Relaxed crystal structures

CuMoO4 (P-1), relaxed in r2SCAN+U+rVV10:
{"group": "P-1", "cell": {"a": 4.703, "b": 4.845, "c": 5.828, "alpha": 89.02, "beta": 81.86, "gamma": 87.88}, "sites": [["Cu", "2i", 0.0082, 0.2447, 0.3436], ["Mo", "2i", 0.4666, 0.2549, 0.8226], ["O", "2i", 0.2369, 0.9033, 0.3803], ["O", "2i", 0.2473, 0.4278, 0.6429], ["O", "2i", 0.2793, 0.9497, 0.9071], ["O", "2i", 0.2867, 0.4271, 0.12]]}

CuCrO4 (Imma), relaxed in r2SCAN+U:
{"group": "Imma", "cell": {"a": 5.484, "b": 5.855, "c": 8.984}, "sites": [["Cu", "4a", 0, 0, 0], ["Cr", "4e", 0, 0.25, 0.3813], ["O", "8h", 0, 0.0305, 0.2788], ["O", "8i", 0.2633, 0.25, 0.4876]]}

CuCrO4 (P-1), relaxed in r2SCAN+U+rVV10:
{"group": "P-1", "cell": {"a": 6.254, "b": 6.245, "c": 5.06, "alpha": 120.06, "beta": 78.55, "gamma": 90.12}, "sites": [["Cu", "2i", 0.2109, 0.8441, 0.2396], ["Cr", "2i", 0.749, 0.7478, -0.0045], ["O", "2i", 0.2841, 0.1357, 0.2213], ["O", "2i", 0.1406, 0.5422, 0.2308], ["O", "2i", 0.5117, 0.7607, 0.2111], ["O", "2i", 0.9107, 0.914, 0.2336]]}

CuMoO4 (C2/m), relaxed in r2SCAN+U+rVV10:
{"group": "C2/m", "cell": {"a": 11.741, "b": 3.809, "c": 7.064, "beta": 106.81}, "sites": [["Cu", "4i", 0.2072, 0, 0.3138], ["Mo", "4i", 0.1034, 0, 0.732], ["O", "4i", 0.1266, 0, 0.9804], ["O", "4i", 0.2593, 0, 0.6817], ["O", "4i", 0.0559, 0, 0.372], ["O", "4i", 0.3763, 0, 0.3048]]}

CuCrO4 (P-1), relaxed in r2SCAN+U+rVV10:
{"group": "P-1", "cell": {"a": 7.203, "b": 6.489, "c": 6.513, "alpha": 79.01, "beta": 99.81, "gamma": 95.37}, "sites": [["Cu", "2i", 0.191, 0.1762, -0.0041], ["Cu", "2i", 0.2022, 0.8092, 0.3549], ["Cr", "2i", 0.2489, 0.2741, 0.4927], ["Cr", "2i", 0.2725, 0.7163, 0.9049], ["O", "2i", 0.169, 0.8675, 0.0429], ["O", "2i", 0.1998, 0.115, 0.3046], ["O", "2i", 0.8716, 0.8059, 0.3074], ["O", "2i", 0.2165, 0.7984, 0.6518], ["O", "2i", 0.4954, 0.7431, 0.9712], ["O", "2i", 0.1903, 0.4751, 0.9664], ["O", "2i", 0.4674, 0.2712, 0.583], ["O", "2i", 0.1884, 0.5087, 0.3791]]}

CuCrO4 (P-1), relaxed in r2SCAN+U+rVV10:
{"group": "P-1", "cell": {"a": 7.559, "b": 6.489, "c": 6.516, "alpha": 79.12, "beta": 86.66, "gamma": 108.7}, "sites": [["Cu", "2i", 0.1945, 0.0791, 0.6032], ["Cu", "2i", 0.2084, 0.7153, 0.9558], ["Cr", "2i", 0.2455, 0.1968, 0.0798], ["Cr", "2i", 0.2754, 0.6428, 0.4811], ["O", "2i", 0.1931, 0.772, 0.6546], ["O", "2i", 0.2003, 0.0181, 0.9114], ["O", "2i", 0.1348, 0.071, 0.3187], ["O", "2i", 0.2148, 0.7062, 0.2476], ["O", "2i", 0.4992, 0.7287, 0.4652], ["O", "2i", 0.1844, 0.3751, 0.5734], ["O", "2i", 0.4647, 0.2806, 0.0923], ["O", "2i", 0.167, 0.4018, -0.0086]]}
